Relaxed structures from a DFT study of a free-standing (011) film of 12 cation layers cut from polar orthorhombic (Pca21) Hf0.5Zr0.5O2; polar axis c, Hf and Zr in alternate planes, bare, faces named by its polarization as cut

They can include metastable forms, forms that only their symmetry keeps from distorting, and reference structures, such as a clean host or a free molecule. Many lattices were held, and may come from another functional. Learned potentials proposed many of the starting structures, and made any amorphous part.

A film (12 Hf, 48 O and 12 Zr atoms), relaxed in r2SCAN+rVV10:
72
Lattice="5.2481 0 0 0.0182 7.1418 0 0 0 34.4" pbc="T T F"
O 3.074 1.523 7.005
O 3.065 5.147 7.011
O 0.624 1.532 7.066
O 0.628 5.139 7.076
Zr 1.925 3.324 7.392
Hf 1.935 6.917 7.417
Hf 4.487 1.541 8.542
Zr 4.487 5.128 8.538
O 3.368 3.319 8.792
O 3.352 6.925 8.843
O 0.642 3.314 8.955
O 0.632 6.923 8.956
O 4.811 1.571 10.681
O 4.846 5.098 10.689
O 2.088 1.565 10.835
O 2.133 5.099 10.808
Hf 1.063 3.344 11.034
Zr 1.098 6.896 11.033
Zr 3.577 1.556 12.329
Hf 3.607 5.107 12.324
O 2.577 6.887 12.532
O 5.061 3.348 12.631
O 2.522 3.352 12.566
O 5.101 6.885 12.639
O 4.117 1.53 14.399
O 4.092 5.135 14.391
O 1.416 1.526 14.48
O 1.382 5.135 14.514
Zr 0.38 3.324 14.685
Hf 0.362 6.914 14.692
Hf 2.885 1.534 16.03
Zr 2.869 5.124 16.036
O 1.862 3.313 16.21
O 1.826 6.922 16.246
O 4.401 3.313 16.321
O 4.376 6.917 16.314
O 3.404 1.563 18.078
O 3.447 5.099 18.086
O 0.694 1.562 18.189
O 0.748 5.095 18.154
Hf 4.919 3.34 18.369
Zr 4.954 6.893 18.364
Zr 2.177 1.552 19.714
Hf 2.213 5.103 19.708
O 1.14 3.349 19.92
O 1.193 6.882 19.886
O 3.688 3.345 20.001
O 3.73 6.883 20.009
O 0.034 1.524 21.835
O 2.743 1.527 21.769
O 2.722 5.132 21.761
O 5.246 5.13 21.867
Zr 4.227 3.319 22.071
Hf 4.215 6.91 22.075
Hf 1.493 1.531 23.366
Zr 1.477 5.121 23.367
O 0.468 3.31 23.565
O 0.442 6.918 23.592
O 2.994 3.305 23.719
O 2.977 6.919 23.711
O 1.915 1.562 25.445
O 1.944 5.094 25.444
O 4.437 1.557 25.608
O 4.472 5.093 25.556
Hf 3.318 3.335 25.858
Zr 3.337 6.89 25.862
Zr 0.633 1.552 27.007
Hf 0.641 5.1 26.983
O 1.933 3.343 27.334
O 1.948 6.878 27.323
O 4.73 3.352 27.395
O 4.759 6.87 27.388
